Relaxed surfaces of Na2Mg3F8 (C2/m)

Miller indices refer to the conventional cell with roughly a = 11.2 Å, b = 6.2 Å, c = 5.2 Å, beta = 110.1°. A slab's termination, or an adsorbate's site, needn't be the most stable one. Unless it was free, the lattice is the bulk crystal's, which may come from another functional.

A (100) slab (24 F, 9 Mg and 6 Na atoms), relaxed in r2SCAN+rVV10:
39
Lattice="5.1237 0 0 0 6.0675 0 0 0 29.5862" pbc="T T F"
Na 3.207 0 7.734
F 0.066 0 8.504
F 2.34 1.677 8.64
F 2.34 4.391 8.64
F 4.945 3.034 8.682
Mg 0.692 1.474 9.653
Mg 3.245 3.034 9.701
Mg 0.692 4.594 9.653
F 1.382 0 10.735
F 1.509 3.034 10.704
F 4.194 1.667 10.759
F 4.194 4.401 10.759
Na 3.268 0 11.955
Na 5.088 3.034 12.518
F 4.184 1.348 13.71
F 1.854 3.034 13.703
F 4.184 4.72 13.71
F 1.733 0 13.78
Mg 0 0 14.793
Mg 2.562 1.586 14.793
Mg 2.562 4.482 14.793
F 3.391 0 15.806
F 0.94 1.348 15.877
F 3.27 3.034 15.883
F 0.94 4.72 15.877
Na 0.035 3.034 17.068
Na 1.856 0 17.631
F 0.93 1.667 18.827
F 0.93 4.401 18.827
F 3.741 0 18.851
F 3.615 3.034 18.882
Mg 4.432 1.474 19.933
Mg 1.879 3.034 19.885
Mg 4.432 4.594 19.933
F 2.784 1.677 20.946
F 0.178 3.034 20.905
F 2.784 4.391 20.946
F 5.058 0 21.083
Na 1.916 0 21.852

A (31-1) slab (32 F, 12 Mg and 8 Na atoms), relaxed in r2SCAN+rVV10:
52
Lattice="6.7697 0 0 0.2669 7.937 0 0 0 25.9382" pbc="T T F"
F 2.085 0.215 7.421
F 4.934 0.861 7.501
Mg 3.27 1.658 7.874
F 1.774 2.989 7.858
F 4.246 3.368 8.179
Na 6.397 2.324 8.395
Mg 2.744 4.453 8.632
Na 5.702 6.997 8.601
F 1.124 5.67 8.827
F 3.668 6.116 9.005
Mg 2.174 7.427 9.172
F 0.228 0.432 9.582
F 3.059 0.976 9.702
F 6.412 3.516 10.348
F 2.467 4.131 10.507
Mg 0.744 5.059 10.764
F 6.039 6.354 10.861
F 1.848 6.749 11.109
Mg 0.008 0.008 11.482
Na 3.058 2.215 11.541
Na 3.964 5.709 11.47
F 5.177 1.168 11.834
F 0.969 1.612 12.091
Mg 6.24 2.883 12.183
F 4.542 3.812 12.547
F 0.579 4.428 12.599
F 4.006 6.899 13.34
F 6.812 7.515 13.391
Mg 4.848 0.507 13.756
F 3.349 1.778 13.847
F 5.91 2.222 14.105
Na 1.26 1.175 14.398
Mg 4.309 3.382 14.456
Na 0.62 5.618 14.468
F 2.736 4.578 14.829
F 5.315 4.973 15.077
Mg 3.84 6.268 15.174
F 2.117 7.196 15.431
F 4.942 7.811 15.59
F 1.258 2.414 16.236
F 4.09 2.958 16.356
Mg 2.41 3.9 16.766
F 0.916 5.211 16.933
F 3.461 5.657 17.112
Na 5.652 4.33 17.337
Mg 1.84 6.874 17.306
Na 4.69 1.066 17.543
F 0.071 0.022 17.759
F 2.544 0.401 18.08
Mg 1.048 1.732 18.064
F 6.153 2.529 18.437
F 2.233 3.175 18.518
